Relaxed crystal structures

NaAgMnTe2 (P3m1), relaxed in r2SCAN:
{"group": "P3m1", "cell": {"a": 4.55, "c": 7.703}, "sites": [["Na", "1a", 0, 0, 0], ["Ag", "1b", "1/3", "2/3", 0.3591], ["Mn", "1c", "2/3", "1/3", 0.5867], ["Te", "1b", "1/3", "2/3", 0.7289], ["Te", "1c", "2/3", "1/3", 0.2315]]}

Ca3Mn2Bi2Te2 (R-3m), relaxed in r2SCAN:
{"group": "R-3m", "cell": {"a": 4.571, "c": 44.977}, "sites": [["Ca", "3a", 0, 0, 0], ["Ca", "6c", 0, 0, 0.4143], ["Te", "6c", 0, 0, 0.2928], ["Bi", "6c", 0, 0, 0.1238], ["Mn", "6c", 0, 0, 0.1859]]}

Sr3Mn2Sb2Te2 (R-3m), relaxed in r2SCAN:
{"group": "R-3m", "cell": {"a": 4.649, "c": 46.753}, "sites": [["Sr", "3a", 0, 0, 0], ["Sr", "6c", 0, 0, 0.4175], ["Te", "6c", 0, 0, 0.2912], ["Sb", "6c", 0, 0, 0.1281], ["Mn", "6c", 0, 0, 0.1864]]}

Ba2Mn3Sb2Te2 (P-4m2), relaxed in r2SCAN:
{"group": "P-4m2", "cell": {"a": 4.386, "c": 14.541}, "sites": [["Mn", "1a", 0, 0, 0], ["Mn", "1b", 0.5, 0.5, 0], ["Mn", "1d", 0, 0, 0.5], ["Sb", "2g", 0, 0.5, 0.1138], ["Ba", "2g", 0, 0.5, 0.7485], ["Te", "2g", 0, 0.5, 0.3859]]}

Sr3Mn2Sb2Te2 (P-3m1), relaxed in r2SCAN:
{"group": "P-3m1", "cell": {"a": 4.62, "c": 15.893}, "sites": [["Sr", "1a", 0, 0, 0], ["Sr", "2c", 0, 0, 0.2563], ["Te", "2d", "1/3", "2/3", 0.8718], ["Sb", "2d", "1/3", "2/3", 0.3863], ["Mn", "2d", "1/3", "2/3", 0.5575]]}

Sr3Mn2As2Te2 (R-3m), relaxed in r2SCAN:
{"group": "R-3m", "cell": {"a": 4.473, "c": 45.773}, "sites": [["Sr", "3a", 0, 0, 0], ["Sr", "6c", 0, 0, 0.422], ["Te", "6c", 0, 0, 0.289], ["As", "6c", 0, 0, 0.1307], ["Mn", "6c", 0, 0, 0.1857]]}

Ba3Mn2As2Te2 (I4/mmm), relaxed in r2SCAN:
{"group": "I4/mmm", "cell": {"a": 4.204, "c": 30.426}, "sites": [["Ba", "2a", 0, 0, 0], ["Ba", "4e", 0, 0, 0.14], ["Te", "4e", 0, 0, 0.4303], ["As", "4e", 0, 0, 0.2981], ["Mn", "4d", 0, 0.5, 0.25]]}

Ba2Mn3As2Te2 (P-4m2), relaxed in r2SCAN:
{"group": "P-4m2", "cell": {"a": 4.243, "c": 14.121}, "sites": [["Mn", "1a", 0, 0, 0], ["Mn", "1b", 0.5, 0.5, 0], ["Mn", "1d", 0, 0, 0.5], ["As", "2g", 0, 0.5, 0.1023], ["Ba", "2g", 0, 0.5, 0.7637], ["Te", "2g", 0, 0.5, 0.3778]]}

Sr3Mn2Sb2Te2 (R3m), relaxed in r2SCAN:
{"group": "R3m", "cell": {"a": 4.613, "c": 47.776}, "sites": [["Sr", "3a", 0, 0, 0], ["Sr", "3a", 0, 0, 0.0867], ["Sr", "3a", 0, 0, 0.249], ["Te", "3a", 0, 0, 0.7107], ["Te", "3a", 0, 0, 0.6238], ["Sb", "3a", 0, 0, 0.4633], ["Sb", "3a", 0, 0, 0.8724], ["Mn", "3a", 0, 0, 0.8154], ["Mn", "3a", 0, 0, 0.5202]]}
